Relaxed crystal structures

Na3Mn2SbO6 (C2/m), relaxed in PBE:
{"group": "C2/m", "cell": {"a": 5.551, "b": 9.569, "c": 5.778, "beta": 109.06}, "sites": [["Na", "2a", 0, 0, 0], ["Na", "4g", 0, 0.3289, 0], ["Mn", "4h", 0, 0.1662, 0.5], ["Sb", "2d", 0, 0.5, 0.5], ["O", "4i", 0.2615, 0, 0.7042], ["O", "8j", 0.2228, 0.3457, 0.7089]]}

Na2AlCrO4 (Pmc21), relaxed in PBE:
{"group": "Pmc2_1", "cell": {"a": 2.916, "b": 5.12, "c": 10.908}, "sites": [["Cr", "2a", 0, 0.3329, 0], ["Al", "2b", 0.5, 0.8324, -0.0006], ["Na", "2a", 0, 0.6693, 0.2467], ["Na", "2b", 0.5, 0.1692, 0.2425], ["O", "2a", 0, 0.9915, 0.094], ["O", "2b", 0.5, 0.512, 0.0966], ["O", "2a", 0, 0.6729, 0.9048], ["O", "2b", 0.5, 0.154, 0.9031]]}

Na2MnB2O5 (Aea2), relaxed in PBE:
{"group": "Aea2", "cell": {"a": 9.949, "b": 6.181, "c": 8.98}, "sites": [["Mn", "4a", 0, 0, 0], ["Na", "8b", 0.1915, 0.4823, 0.0488], ["B", "8b", 0.0853, 0.1628, 0.2966], ["O", "4a", 0, 0, 0.3604], ["O", "8b", 0.1174, 0.1627, 0.1491], ["O", "8b", 0.136, 0.3081, 0.3979]]}

Na3AlCr2O6 (Cm), relaxed in PBE:
{"group": "Cm", "cell": {"a": 5.099, "b": 8.831, "c": 5.753, "beta": 107.22}, "sites": [["Al", "2a", 0, 0, 0], ["Cr", "4b", 0.0001, 0.3333, -0.0004], ["Na", "2a", 0.1733, 0, 0.5132], ["Na", "4b", 0.1686, 0.3323, 0.5086], ["O", "2a", 0.3862, 0, 0.1918], ["O", "4b", 0.9032, 0.1612, 0.192], ["O", "2a", 0.6146, 0, 0.8077], ["O", "4b", 0.0966, 0.161, 0.8078]]}

Na2Cr2SiO6 (C2), relaxed in PBE:
{"group": "C2", "cell": {"a": 4.965, "b": 8.659, "c": 5.744, "beta": 106.54}, "sites": [["Si", "2a", 0, 0, 0], ["Cr", "2a", 0, 0.3341, 0], ["Cr", "2a", 0, 0.6692, 0], ["Na", "2b", 0, 0.5029, 0.5], ["Na", "2b", 0, 0.1724, 0.5], ["O", "4c", 0.7516, 0.0025, 0.1818], ["O", "4c", 0.211, 0.1521, 0.1828], ["O", "4c", 0.2147, 0.8488, 0.1827]]}

NaCrSiO4 (P1), relaxed in PBE:
{"group": "P1", "cell": {"a": 4.814, "b": 5.701, "c": 5.9, "alpha": 86.96, "beta": 75.82, "gamma": 88.4}, "sites": [["Na", "1a", 0, 0, 0], ["Na", "1a", 0.4096, 0.4863, 0.9948], ["Cr", "1a", 0.2123, 0.0112, 0.4926], ["Cr", "1a", 0.6814, 0.7743, 0.5017], ["Si", "1a", 0.1872, 0.5135, 0.5097], ["Si", "1a", 0.7011, 0.271, 0.496], ["O", "1a", 0.0734, 0.2929, 0.3299], ["O", "1a", 0.0941, 0.7525, 0.3284], ["O", "1a", 0.2799, 0.7318, 0.688], ["O", "1a", 0.3238, 0.2713, 0.6706], ["O", "1a", 0.5593, 0.5107, 0.3395], ["O", "1a", 0.611, 0.0568, 0.3148], ["O", "1a", 0.8024, 0.0315, 0.6668], ["O", "1a", 0.8177, 0.4916, 0.6674]]}

Na2CoSiO4 (Pc), relaxed in PBE:
{"group": "Pn", "cell": {"a": 7.008, "b": 5.567, "c": 5.329, "beta": 89.79}, "sites": [["Co", "2a", 0.125, 0.8135, 0], ["Si", "2a", 0.3703, 0.3116, 0.0033], ["Na", "2a", 0.1166, 0.1782, 0.4909], ["Na", "2a", 0.3721, 0.6686, 0.4874], ["O", "2a", 0.0646, 0.7905, 0.3633], ["O", "2a", 0.1773, 0.1576, 0.9224], ["O", "2a", 0.3987, 0.2875, 0.3102], ["O", "2a", 0.3422, 0.5982, 0.9261]]}

Na2Cr2GeO6 (C2), relaxed in PBE:
{"group": "C2", "cell": {"a": 5.094, "b": 8.848, "c": 5.775, "beta": 106.83}, "sites": [["Ge", "2a", 0, 0, 0], ["Cr", "2a", 0, 0.3346, 0], ["Cr", "2a", 0, 0.6693, 0], ["Na", "2b", 0, 0.5033, 0.5], ["Na", "2b", 0, 0.1718, 0.5], ["O", "4c", 0.7359, 0.0035, 0.1864], ["O", "4c", 0.2206, 0.1607, 0.1873], ["O", "4c", 0.2257, 0.8408, 0.1867]]}

Na2Cr2SiO6 (Cm), relaxed in PBE:
{"group": "Cm", "cell": {"a": 4.988, "b": 8.562, "c": 5.808, "beta": 106.48}, "sites": [["Si", "2a", 0, 0, 0], ["Cr", "4b", -0.0059, 0.3348, -0.0135], ["Na", "4b", 0.165, 0.3315, 0.4966], ["O", "2a", 0.3632, 0, 0.174], ["O", "4b", 0.9013, 0.155, 0.1729], ["O", "2a", 0.638, 0, 0.8103], ["O", "4b", 0.088, 0.1536, 0.811]]}
